Relaxed structures: P63/mmc Ti(0001) on I-42d CuAlSe2(103)

8 cells of Ti(0001) on 1 of CuAlSe2(103), with [11-20] along [010]; the film is strained by −1.4% and −4.9% in the plane and +1.9% along its normal. The learned potential PET-MAD placed the film on the substrate, for up to three pairs of terminations. DFT then relaxed up to 6 Å on each side of the interface, with the rest of the substrate held and the rest of the film rigid, and the same atoms of each slab alone.

The interface (Al16Cu16Se32Ti40), relaxed in r2SCAN+rVV10:
104
Lattice="5.5753 0 0 -2.7877 10.0129 0 0 0 48" pbc="T T F"
Se 4.118 0.871 6.593
Se 1.421 7.025 7.474
Al 2.247 9.253 7.802
Se 1.452 3.224 8.499
Cu 3.148 1.113 8.687
Al 2.392 5.332 8.761
Se -1.408 9.386 9.241
Cu 0.199 7.5 9.491
Se -1.244 5.587 10.051
Al 0.033 3.53 10.361
Se 4.177 1.663 10.798
Al 2.832 9.792 11.168
Se 1.409 7.893 11.559
Cu 2.787 5.924 11.857
Se 1.382 4.021 12.322
Cu 2.788 2.099 12.705
Se 1.394 0.169 13.082
Al 0 8.27 13.472
Se -1.382 6.349 13.855
Al 0 4.428 14.238
Se 4.181 2.516 14.628
Cu 0 0.585 15.005
Se 1.382 8.677 15.388
Cu 2.788 6.756 15.771
Se 1.394 4.825 16.148
Al 2.788 2.914 16.538
Se 1.405 0.992 16.921
Al 0 9.084 17.305
Se -1.394 7.173 17.694
Cu 0 5.242 18.071
Se 4.17 3.321 18.454
Cu 0 1.4 18.837
Se 1.394 9.482 19.215
Al 2.788 7.57 19.604
Se 1.405 5.649 19.987
Al 2.788 3.728 20.37
Se 1.394 1.816 20.76
Cu 0 9.898 21.137
Se -1.405 7.977 21.52
Cu 0 6.056 21.904
Se 4.181 4.125 22.28
Al 0 2.214 22.67
Se 4.193 0.293 23.053
Al 2.788 8.384 23.436
Se 1.394 6.473 23.826
Cu 2.788 4.542 24.203
Se 1.382 2.621 24.586
Cu 2.788 0.7 24.969
Se -1.394 8.782 25.346
Al 0.043 6.896 25.777
Se -1.369 4.986 26.11
Al -0.047 3.035 26.452
Se 4.214 1.058 26.787
Cu 2.852 9.228 27.432
Se 1.438 7.308 27.713
Cu 2.847 5.406 28.057
Se 1.469 3.432 28.257
Al 2.748 1.477 28.639
Se -1.219 9.539 29.334
Se -1.46 5.679 30.1
Al 0.992 7.192 30.148
Cu 2.019 9.438 30.109
Se 4.498 1.968 30.156
Cu 0.958 4.612 30.285
Ti -1.508 8.247 31.68
Ti 2.803 0.716 31.886
Ti 4.058 3.458 32.108
Ti 0.092 0.727 32.162
Ti 2.572 5.837 32.179
Ti -0.062 5.883 32.281
Ti 1.368 3.222 32.411
Ti 1.365 8.266 32.45
Ti 4.127 1.729 34.306
Ti -1.507 6.875 34.325
Ti -0.149 9.267 34.373
Ti 1.378 1.691 34.518
Ti -0.087 4.224 34.508
Ti 2.77 4.274 34.511
Ti 2.76 9.262 34.498
Ti 1.308 6.655 34.634
Ti -0.059 0.784 36.884
Ti 2.729 0.784 36.884
Ti 1.335 3.287 36.884
Ti 4.123 3.287 36.884
Ti -0.059 5.79 36.884
Ti 2.729 5.79 36.884
Ti -1.453 8.293 36.884
Ti 1.335 8.293 36.884
Ti 1.333 1.713 39.273
Ti 4.121 1.713 39.273
Ti -0.06 4.216 39.273
Ti 2.727 4.216 39.273
Ti -1.454 6.719 39.273
Ti 1.333 6.719 39.273
Ti -0.06 9.223 39.273
Ti 2.727 9.223 39.273
Ti -0.067 0.805 41.492
Ti 2.721 0.805 41.492
Ti 1.327 3.308 41.492
Ti 4.115 3.308 41.492
Ti -0.067 5.811 41.492
Ti 2.721 5.811 41.492
Ti -1.46 8.315 41.492
Ti 1.327 8.315 41.492

The strained slab of P63/mmc Ti(0001) alone (Ti40), relaxed in r2SCAN+rVV10:
40
Lattice="5.5753 0 0 -2.7877 10.0129 0 0 0 22.4" pbc="T T F"
Ti -0.164 0.774 6.574
Ti 2.619 0.773 6.575
Ti 1.228 3.276 6.573
Ti 4.016 3.278 6.576
Ti -0.165 5.78 6.576
Ti 2.62 5.782 6.573
Ti -1.56 8.285 6.569
Ti 1.228 8.282 6.58
Ti 1.23 1.698 8.783
Ti 4.018 1.694 8.781
Ti -0.163 4.198 8.783
Ti 2.624 4.2 8.781
Ti -1.558 6.704 8.779
Ti 1.231 6.701 8.787
Ti -0.165 9.205 8.783
Ti 2.626 9.206 8.782
Ti -0.167 0.748 11.202
Ti 2.62 0.748 11.202
Ti 1.226 3.252 11.202
Ti 4.014 3.252 11.202
Ti -0.167 5.755 11.202
Ti 2.62 5.755 11.202
Ti -1.561 8.258 11.202
Ti 1.226 8.258 11.202
Ti 1.225 1.677 13.591
Ti 4.013 1.677 13.591
Ti -0.169 4.181 13.591
Ti 2.619 4.181 13.591
Ti -1.563 6.684 13.591
Ti 1.225 6.684 13.591
Ti -0.169 9.187 13.591
Ti 2.619 9.187 13.591
Ti -0.175 0.769 15.81
Ti 2.612 0.769 15.81
Ti 1.219 3.273 15.81
Ti 4.006 3.273 15.81
Ti -0.175 5.776 15.81
Ti 2.613 5.776 15.81
Ti -1.569 8.279 15.81
Ti 1.219 8.279 15.81

The interface (Al16Cu16Se32Ti40), relaxed in r2SCAN+rVV10:
104
Lattice="5.5753 0 0 -2.7877 10.0129 0 0 0 48" pbc="T T F"
Se -1.741 9.312 6.674
Se -1.481 5.567 7.255
Cu 2.582 0.673 7.518
Cu -0.474 7.664 7.828
Se 4.288 1.742 8.538
Al -0.52 3.994 8.562
Al -2.702 9.728 8.762
Se 1.439 7.807 9.241
Cu 3.124 5.856 9.398
Se 1.383 4.074 9.985
Cu 2.736 2.078 10.365
Se 1.383 0.131 10.774
Al 0.034 8.25 11.119
Se -1.393 6.338 11.521
Al 0 4.428 11.915
Se 4.181 2.516 12.305
Cu 0 0.585 12.682
Se 1.382 8.677 13.065
Cu 2.788 6.756 13.448
Se 1.394 4.825 13.825
Al 2.788 2.914 14.215
Se 1.405 0.992 14.598
Al 0 9.084 14.981
Se -1.394 7.173 15.371
Cu 0 5.242 15.748
Se 4.17 3.321 16.131
Cu 0 1.4 16.514
Se 1.394 9.482 16.891
Al 2.788 7.57 17.281
Se 1.405 5.649 17.664
Al 2.788 3.728 18.047
Se 1.394 1.816 18.437
Cu 0 9.898 18.814
Se -1.405 7.977 19.197
Cu 0 6.056 19.58
Se 4.181 4.125 19.957
Al 0 2.214 20.347
Se 4.193 0.293 20.73
Al 2.788 8.384 21.113
Se 1.394 6.473 21.503
Cu 2.788 4.542 21.88
Se 1.382 2.621 22.263
Cu 2.788 0.7 22.646
Se -1.394 8.782 23.023
Al 0 6.87 23.413
Se 4.193 4.949 23.796
Al 0 3.028 24.179
Se 4.181 1.116 24.568
Cu 2.788 9.199 24.945
Se 1.364 7.295 25.388
Cu 2.833 5.426 25.728
Se 1.452 3.471 26.036
Al 2.717 1.483 26.424
Se -1.406 9.55 26.825
Al 0.04 7.705 27.387
Cu -0.049 3.901 27.823
Se -1.427 5.845 27.751
Se 4.278 1.868 28.163
Cu 2.642 9.829 28.753
Se 1.35 7.97 29.457
Se 1.092 4.037 30.008
Al 3.425 2.869 30.13
Se 1.727 0.301 30.155
Al 3.865 5.876 30.185
Ti 1.102 6.449 31.581
Ti 2.684 9.047 31.702
Ti -0.071 8.832 31.932
Ti 1.011 1.745 32.018
Ti -0.453 4.095 32.091
Ti 2.536 4.226 32.168
Ti 3.832 1.394 32.349
Ti -1.585 6.565 32.553
Ti -1.645 9.982 34.175
Ti 1.055 5.141 34.266
Ti -0.274 2.52 34.431
Ti 2.449 2.521 34.422
Ti 2.406 7.57 34.354
Ti -0.235 7.587 34.516
Ti 1.148 9.989 34.454
Ti 3.871 4.9 34.586
Ti 1.104 1.573 36.81
Ti 3.891 1.573 36.81
Ti -0.29 4.076 36.81
Ti 2.497 4.076 36.81
Ti -1.684 6.58 36.81
Ti 1.104 6.58 36.81
Ti -0.29 9.083 36.81
Ti 2.497 9.083 36.81
Ti -0.292 2.502 39.199
Ti 2.496 2.502 39.199
Ti 1.102 5.005 39.199
Ti 3.89 5.005 39.199
Ti -0.292 7.509 39.199
Ti 2.496 7.509 39.199
Ti -1.685 10.012 39.199
Ti 1.102 10.012 39.199
Ti 1.096 1.594 41.418
Ti 3.883 1.594 41.418
Ti -0.298 4.098 41.418
Ti 2.49 4.098 41.418
Ti -1.692 6.601 41.418
Ti 1.096 6.601 41.418
Ti -0.298 9.104 41.418
Ti 2.49 9.104 41.418
